Relaxed structures: Zn0.5625Cd0.4375Se/Zn0.8125Mg0.1875Se0.8125Te0.1875 on GaAs(001)

Each layer is strained to the substrate's lattice, and an alloy is one quasirandom cell.

A superlattice of the two layers (Cd11Mg4Se43Te5Zn33), relaxed in r2SCAN:
96
Lattice="7.9917 0 0 0 7.9917 0 0 0 36.1201" pbc="T T T"
Zn 0.024 0.035 0.658
Zn 3.99 0.107 0.722
Zn 0.043 3.962 0.697
Cd 3.952 3.88 0.784
Se 6.016 0.047 2.05
Se 1.993 0.128 2.132
Se 6.125 4.005 2.207
Se 1.867 3.878 2.337
Zn 1.968 1.924 3.79
Cd 6.029 1.966 3.83
Cd 1.992 6.069 3.766
Cd 6.013 6.082 3.785
Se 3.877 1.894 5.315
Se 0.13 1.879 5.373
Se 0.011 6.104 5.476
Se 3.997 6.101 5.451
Zn 0.035 0.029 6.948
Zn 3.955 0.042 6.923
Cd 0.054 3.959 6.943
Cd 3.95 3.954 6.93
Se 5.996 0.122 8.292
Se 1.988 0.01 8.422
Se 5.996 3.89 8.544
Se 2.004 4.008 8.675
Zn 1.975 1.937 9.947
Zn 6.021 1.924 9.946
Zn 1.973 6.077 9.95
Cd 6.031 6.08 9.951
Se 3.996 1.868 11.304
Se 0.006 1.969 11.409
Se 3.883 6.124 11.43
Se 0.122 6.015 11.539
Zn 0.041 0.037 12.916
Zn 3.942 0.042 12.906
Zn 0.037 3.955 12.87
Cd 3.95 3.956 12.866
Se 5.981 0.01 14.223
Se 6.096 4.009 14.333
Se 1.998 0.113 14.393
Se 1.889 3.883 14.47
Zn 1.974 1.977 15.976
Cd 5.974 1.966 15.952
Cd 1.975 6.015 15.978
Cd 6.008 6.053 15.958
Se 0.08 1.946 17.509
Se 3.879 1.979 17.519
Se 4.002 6.016 17.64
Se 7.973 6.008 17.675
Zn 7.922 3.916 18.927
Zn 4.023 3.965 18.949
Zn 0.032 0.042 19.033
Zn 3.945 0.034 19.033
Se 5.99 0.091 20.376
Se 5.984 3.883 20.393
Se 1.978 0.017 20.519
Te 1.964 3.984 20.517
Mg 6.136 5.996 21.785
Zn 5.974 1.967 21.932
Zn 1.916 6.084 22.023
Zn 1.977 1.914 22.063
Se 4.019 1.948 23.418
Se 7.934 1.968 23.422
Te 4.028 6.016 23.485
Se 7.986 6.03 23.516
Zn 7.913 3.963 24.848
Zn 7.972 0.041 24.938
Zn 4.078 3.863 24.907
Zn 4.01 0.101 25.016
Se 1.98 0.067 26.383
Se 6.009 0.053 26.399
Se 6.007 3.915 26.389
Te 1.986 3.964 26.407
Zn 6.001 1.974 27.888
Mg 5.983 5.987 27.877
Zn 1.996 1.922 27.965
Mg 2.001 6.137 28.031
Se 7.969 1.944 29.341
Se 4.019 1.953 29.368
Se 4.041 6.027 29.506
Se 7.94 6.006 29.481
Zn 7.914 3.919 30.758
Zn 4.065 3.952 30.797
Zn 3.999 0.034 30.925
Zn 7.965 0.033 30.863
Se 1.954 0.029 32.307
Se 6.018 0.062 32.305
Se 6.009 3.889 32.27
Te 1.973 3.97 32.321
Mg 6.186 5.961 33.711
Zn 6.026 1.979 33.808
Zn 1.898 6.092 33.8
Zn 1.972 1.906 33.878
Se 4.013 1.903 35.201
Se 7.983 2.003 35.317
Te 3.989 6.069 35.277
Se 0.071 5.99 35.417
